Relaxed crystal structures

MnFe2Co (F-43m), relaxed in PBE:
{"group": "F-43m", "cell": {"a": 5.67}, "sites": [["Fe", "4a", 0, 0, 0], ["Mn", "4b", 0.5, 0.5, 0.5], ["Co", "4c", 0.25, 0.25, 0.25], ["Fe", "4d", 0.75, 0.75, 0.75]]}

MnFeCoNi (F-43m), relaxed in PBE:
{"group": "F-43m", "cell": {"a": 5.752}, "sites": [["Fe", "4a", 0, 0, 0], ["Mn", "4b", 0.5, 0.5, 0.5], ["Co", "4c", 0.25, 0.25, 0.25], ["Ni", "4d", 0.75, 0.75, 0.75]]}
